Relaxed structures from a DFT study of WCl5 adsorbed on Si(100)-(2×1), with one H on each dimer atom

They can include metastable forms and reference structures, such as a clean host or a free molecule. Learned potentials proposed many of the starting structures, and made any amorphous part.

A slab (Cl5H24Si56W, net moment 1 μB), relaxed in r2SCAN+rVV10 with the first 32 atoms held:
86
Lattice="10.8715 0 0 0 10.8715 0 0 0 31" pbc="T T F"
H 0.806 0.806 5.006
H 6.239 0.804 5
H 1.912 1.912 5.006
H 7.35 1.914 5
H 3.524 3.524 5.006
H 8.957 3.522 5
H 4.63 4.63 5.006
H 10.068 4.632 5
H 0.804 6.239 5
H 6.242 6.242 5.006
H 7.348 7.348 5.006
H 1.914 7.35 5
H 3.522 8.957 5
H 8.959 8.959 5.006
H 4.632 10.068 5
H 10.066 10.066 5.006
Si 0 0 5.928
Si 5.436 0 5.928
Si 2.718 2.718 5.928
Si 8.154 2.718 5.928
Si 0 5.436 5.928
Si 5.436 5.436 5.928
Si 2.718 8.154 5.928
Si 8.154 8.154 5.928
Si 4.077 1.359 7.287
Si 9.513 1.359 7.287
Si 1.359 4.077 7.287
Si 6.795 4.077 7.287
Si 4.077 6.795 7.287
Si 9.513 6.795 7.287
Si 1.359 9.513 7.287
Si 6.795 9.513 7.287
Si 8.13 0.023 8.646
Si 5.459 2.693 8.645
Si 10.847 2.742 8.642
Si 8.175 5.417 8.642
Si 2.696 5.457 8.645
Si 0.021 8.13 8.645
Si 5.415 8.179 8.644
Si 2.744 10.848 8.64
Si 1.367 1.364 9.909
Si 4.078 4.073 9.921
Si 6.794 6.797 9.921
Si 9.509 9.511 9.923
Si 6.792 1.356 10.089
Si 9.505 4.076 10.078
Si 1.358 6.793 10.083
Si 4.084 9.52 10.082
Si 2.721 2.712 11.239
Si 5.441 5.429 11.233
Si 8.149 8.155 11.249
Si 0.014 10.87 11.22
Si 5.428 0.01 11.502
Si 8.14 2.727 11.484
Si 10.866 5.426 11.476
Si 2.728 8.156 11.47
Si 9.612 1.314 12.698
Si 1.427 3.996 12.718
Si 6.707 4.15 12.745
Si 4.154 6.719 12.708
Si 9.431 6.849 12.725
Si 1.304 9.592 12.711
Si 3.994 1.44 12.752
Si 6.834 9.423 12.753
Si 8.732 10.317 13.795
Si 3.202 4.949 13.928
Si 10.412 8.619 13.92
Si 2.207 0.501 13.963
Si 0.515 2.21 13.959
Si 4.898 3.249 13.96
Si 7.644 5.935 13.963
Si 5.927 7.621 13.969
H 0.128 2.592 15.345
H 2.821 5.338 15.317
H 10.741 8.312 15.341
H 8.591 10.745 15.264
H 2.557 0.111 15.357
H 5.223 2.923 15.373
H 8.031 5.562 15.355
H 5.503 7.972 15.351
Cl 5.596 0.066 15.945
Cl 7.949 2.309 15.981
W 7.71 0.245 16.926
Cl 7.846 8.846 16.972
Cl 9.879 0.373 17.732
Cl 6.829 0.771 18.93

A slab (Cl5H24Si56W, net moment 1 μB), relaxed in r2SCAN+rVV10 with the first 32 atoms held:
86
Lattice="10.8715 0 0 0 10.8715 0 0 0 31" pbc="T T F"
H 0.806 0.806 5.006
H 6.239 0.804 5
H 1.912 1.912 5.006
H 7.35 1.914 5
H 3.524 3.524 5.006
H 8.957 3.522 5
H 4.63 4.63 5.006
H 10.068 4.632 5
H 0.804 6.239 5
H 6.242 6.242 5.006
H 7.348 7.348 5.006
H 1.914 7.35 5
H 3.522 8.957 5
H 8.959 8.959 5.006
H 4.632 10.068 5
H 10.066 10.066 5.006
Si 0 0 5.928
Si 5.436 0 5.928
Si 2.718 2.718 5.928
Si 8.154 2.718 5.928
Si 0 5.436 5.928
Si 5.436 5.436 5.928
Si 2.718 8.154 5.928
Si 8.154 8.154 5.928
Si 4.077 1.359 7.287
Si 9.513 1.359 7.287
Si 1.359 4.077 7.287
Si 6.795 4.077 7.287
Si 4.077 6.795 7.287
Si 9.513 6.795 7.287
Si 1.359 9.513 7.287
Si 6.795 9.513 7.287
Si 8.132 0.021 8.645
Si 5.457 2.694 8.645
Si 10.85 2.743 8.644
Si 8.18 5.413 8.64
Si 2.694 5.459 8.646
Si 0.023 8.129 8.645
Si 5.411 8.177 8.642
Si 2.739 10.853 8.642
Si 1.358 1.361 9.921
Si 4.073 4.075 9.923
Si 6.803 6.8 9.909
Si 9.514 9.509 9.92
Si 6.794 1.358 10.083
Si 9.52 4.084 10.082
Si 1.357 6.792 10.089
Si 4.07 9.512 10.078
Si 2.714 2.72 11.249
Si 5.45 5.434 11.22
Si 8.157 8.148 11.238
Si 0.005 10.866 11.233
Si 8.164 2.72 11.47
Si 10.864 5.446 11.502
Si 2.705 8.164 11.484
Si 5.431 10.862 11.476
Si 9.59 1.284 12.708
Si 3.996 1.413 12.724
Si 6.741 4.157 12.711
Si 4.177 6.75 12.699
Si 6.863 9.432 12.717
Si 1.272 9.587 12.745
Si 1.398 3.987 12.753
Si 9.431 6.877 12.752
Si 3.297 4.881 13.794
Si 4.977 3.183 13.919
Si 8.639 10.385 13.928
Si 2.209 0.5 13.963
Si 0.492 2.186 13.97
Si 7.644 5.938 13.963
Si 5.952 7.646 13.959
Si 10.335 8.685 13.959
H 5.306 2.877 15.34
H 3.156 5.302 15.264
H 5.565 8.03 15.345
H 8.257 10.774 15.318
H 2.596 0.127 15.355
H 0.069 2.538 15.352
H 7.995 5.547 15.357
H 10.659 8.361 15.373
Cl 0.164 5.511 15.954
Cl 2.519 7.75 15.966
W 2.283 5.692 16.925
Cl 2.414 3.422 16.985
Cl 4.455 5.826 17.721
Cl 1.41 6.232 18.929

A slab (Cl5H24Si56W, net moment 1 μB), relaxed in r2SCAN+rVV10 with the first 32 atoms held:
86
Lattice="10.8715 0 0 0 10.8715 0 0 0 31" pbc="T T F"
H 0.806 0.806 5.006
H 6.239 0.804 5
H 1.912 1.912 5.006
H 7.35 1.914 5
H 3.524 3.524 5.006
H 8.957 3.522 5
H 4.63 4.63 5.006
H 10.068 4.632 5
H 0.804 6.239 5
H 6.242 6.242 5.006
H 7.348 7.348 5.006
H 1.914 7.35 5
H 3.522 8.957 5
H 8.959 8.959 5.006
H 4.632 10.068 5
H 10.066 10.066 5.006
Si 0 0 5.928
Si 5.436 0 5.928
Si 2.718 2.718 5.928
Si 8.154 2.718 5.928
Si 0 5.436 5.928
Si 5.436 5.436 5.928
Si 2.718 8.154 5.928
Si 8.154 8.154 5.928
Si 4.077 1.359 7.287
Si 9.513 1.359 7.287
Si 1.359 4.077 7.287
Si 6.795 4.077 7.287
Si 4.077 6.795 7.287
Si 9.513 6.795 7.287
Si 1.359 9.513 7.287
Si 6.795 9.513 7.287
Si 8.13 0.023 8.645
Si 5.458 2.695 8.646
Si 10.848 2.744 8.639
Si 8.178 5.413 8.645
Si 2.694 5.458 8.643
Si 0.023 8.13 8.646
Si 5.416 8.176 8.641
Si 2.742 10.848 8.644
Si 1.363 1.369 9.91
Si 4.075 4.079 9.92
Si 6.793 6.793 9.919
Si 9.511 9.511 9.921
Si 6.795 1.358 10.087
Si 9.515 4.075 10.083
Si 1.358 6.792 10.086
Si 4.082 9.51 10.081
Si 10.867 0.018 11.22
Si 2.716 2.721 11.238
Si 5.428 5.441 11.235
Si 8.149 8.152 11.24
Si 8.154 2.722 11.484
Si 0.009 5.422 11.49
Si 2.73 8.143 11.478
Si 5.435 10.869 11.487
Si 9.593 1.293 12.729
Si 3.999 1.433 12.723
Si 1.442 3.997 12.746
Si 6.714 4.156 12.717
Si 4.154 6.717 12.743
Si 9.417 6.829 12.727
Si 6.861 9.429 12.736
Si 1.313 9.613 12.686
Si 10.334 8.7 13.789
Si 4.936 3.218 13.941
Si 8.638 10.39 13.949
Si 2.217 0.507 13.958
Si 0.511 2.206 13.963
Si 3.236 4.922 13.962
Si 7.623 5.933 13.969
Si 5.935 7.648 13.972
H 0.091 8.302 15.133
H 2.615 0.104 15.336
H 5.324 2.835 15.33
H 7.989 5.51 15.347
H 0.126 2.577 15.357
H 2.886 5.283 15.364
H 5.554 8.031 15.361
H 8.304 10.727 15.36
Cl 0.011 5.839 16.061
Cl 2.379 7.953 16.73
W 0.066 7.915 17.007
Cl 0.062 10.193 17.024
Cl 8.61 7.937 17.058
Cl 0.236 7.405 19.192

A slab (Cl5H24Si56W, net moment 1 μB), relaxed in r2SCAN+rVV10 with the first 32 atoms held:
86
Lattice="10.8715 0 0 0 10.8715 0 0 0 31" pbc="T T F"
H 0.806 0.806 5.006
H 6.239 0.804 5
H 1.912 1.912 5.006
H 7.35 1.914 5
H 3.524 3.524 5.006
H 8.957 3.522 5
H 4.63 4.63 5.006
H 10.068 4.632 5
H 0.804 6.239 5
H 6.242 6.242 5.006
H 7.348 7.348 5.006
H 1.914 7.35 5
H 3.522 8.957 5
H 8.959 8.959 5.006
H 4.632 10.068 5
H 10.066 10.066 5.006
Si 0 0 5.928
Si 5.436 0 5.928
Si 2.718 2.718 5.928
Si 8.154 2.718 5.928
Si 0 5.436 5.928
Si 5.436 5.436 5.928
Si 2.718 8.154 5.928
Si 8.154 8.154 5.928
Si 4.077 1.359 7.287
Si 9.513 1.359 7.287
Si 1.359 4.077 7.287
Si 6.795 4.077 7.287
Si 4.077 6.795 7.287
Si 9.513 6.795 7.287
Si 1.359 9.513 7.287
Si 6.795 9.513 7.287
Si 8.135 0.021 8.642
Si 5.459 2.693 8.642
Si 10.848 2.739 8.645
Si 8.175 5.414 8.645
Si 2.695 5.463 8.64
Si 0.025 8.133 8.644
Si 5.411 8.177 8.645
Si 2.741 10.847 8.646
Si 1.357 1.355 9.923
Si 4.082 4.085 9.909
Si 6.791 6.796 9.92
Si 9.515 9.512 9.922
Si 6.794 1.352 10.078
Si 9.511 4.076 10.083
Si 1.366 6.802 10.082
Si 4.074 9.51 10.089
Si 2.716 2.732 11.22
Si 5.43 5.439 11.238
Si 8.147 8.159 11.233
Si 0.002 10.867 11.249
Si 8.144 2.713 11.476
Si 0.002 5.446 11.47
Si 2.728 8.146 11.502
Si 5.445 10.858 11.484
Si 9.566 1.278 12.724
Si 4.032 1.458 12.698
Si 1.439 4.023 12.711
Si 6.714 4.145 12.717
Si 9.437 6.872 12.708
Si 6.868 9.425 12.745
Si 4.159 6.712 12.752
Si 1.269 9.552 12.754
Si 2.163 0.579 13.796
Si 0.465 2.259 13.919
Si 7.667 5.92 13.928
Si 4.928 3.233 13.958
Si 3.22 4.925 13.963
Si 5.967 7.616 13.959
Si 10.338 8.645 13.97
Si 8.652 10.363 13.963
H 2.587 0.445 15.266
H 0.159 2.588 15.34
H 5.312 2.845 15.345
H 8.057 5.539 15.317
H 2.829 5.275 15.357
H 5.642 7.94 15.373
H 10.688 8.22 15.352
H 8.278 10.749 15.354
Cl 2.786 8.315 15.943
Cl 5.028 10.664 15.976
W 2.964 10.43 16.922
Cl 0.694 10.566 16.971
Cl 3.099 1.725 17.732
Cl 3.489 9.546 18.926

A slab (Cl5H24Si56W, net moment 1 μB), relaxed in r2SCAN+rVV10 with the first 32 atoms held:
86
Lattice="10.8715 0 0 0 10.8715 0 0 0 31" pbc="T T F"
H 0.806 0.806 5.006
H 6.239 0.804 5
H 1.912 1.912 5.006
H 7.35 1.914 5
H 3.524 3.524 5.006
H 8.957 3.522 5
H 4.63 4.63 5.006
H 10.068 4.632 5
H 0.804 6.239 5
H 6.242 6.242 5.006
H 7.348 7.348 5.006
H 1.914 7.35 5
H 3.522 8.957 5
H 8.959 8.959 5.006
H 4.632 10.068 5
H 10.066 10.066 5.006
Si 0 0 5.928
Si 5.436 0 5.928
Si 2.718 2.718 5.928
Si 8.154 2.718 5.928
Si 0 5.436 5.928
Si 5.436 5.436 5.928
Si 2.718 8.154 5.928
Si 8.154 8.154 5.928
Si 4.077 1.359 7.287
Si 9.513 1.359 7.287
Si 1.359 4.077 7.287
Si 6.795 4.077 7.287
Si 4.077 6.795 7.287
Si 9.513 6.795 7.287
Si 1.359 9.513 7.287
Si 6.795 9.513 7.287
Si 8.133 0.022 8.645
Si 5.46 2.697 8.645
Si 10.848 2.743 8.642
Si 8.173 5.415 8.643
Si 2.695 5.46 8.646
Si 0.025 8.131 8.645
Si 5.411 8.175 8.644
Si 2.741 10.845 8.64
Si 1.354 1.351 9.91
Si 4.079 4.081 9.922
Si 6.793 6.796 9.922
Si 9.517 9.512 9.92
Si 6.797 1.36 10.083
Si 9.514 4.084 10.078
Si 1.362 6.798 10.09
Si 4.07 9.505 10.082
Si 2.72 2.704 11.22
Si 5.434 5.44 11.249
Si 8.161 8.149 11.233
Si 0.006 10.869 11.239
Si 8.164 2.723 11.477
Si 10.863 5.449 11.485
Si 2.708 8.162 11.502
Si 5.434 10.861 11.471
Si 9.594 1.291 12.718
Si 3.997 1.413 12.711
Si 1.406 3.978 12.699
Si 6.74 4.158 12.724
Si 9.439 6.882 12.745
Si 6.87 9.436 12.708
Si 4.166 6.756 12.754
Si 1.277 9.595 12.752
Si 3.273 4.859 13.797
Si 4.97 3.177 13.92
Si 8.64 10.387 13.929
Si 2.217 0.511 13.963
Si 0.509 2.203 13.959
Si 7.654 5.944 13.963
Si 5.968 7.662 13.97
Si 10.341 8.691 13.96
H 0.125 2.59 15.345
H 5.277 2.848 15.341
H 2.85 5.003 15.266
H 8.251 10.768 15.318
H 2.608 0.16 15.357
H 8.026 5.558 15.355
H 5.615 8.084 15.353
H 10.664 8.367 15.374
Cl 0.404 5.639 15.969
Cl 2.646 7.994 15.954
W 2.46 5.878 16.929
Cl 4.729 5.741 16.989
Cl 2.32 3.708 17.734
Cl 1.919 6.753 18.932
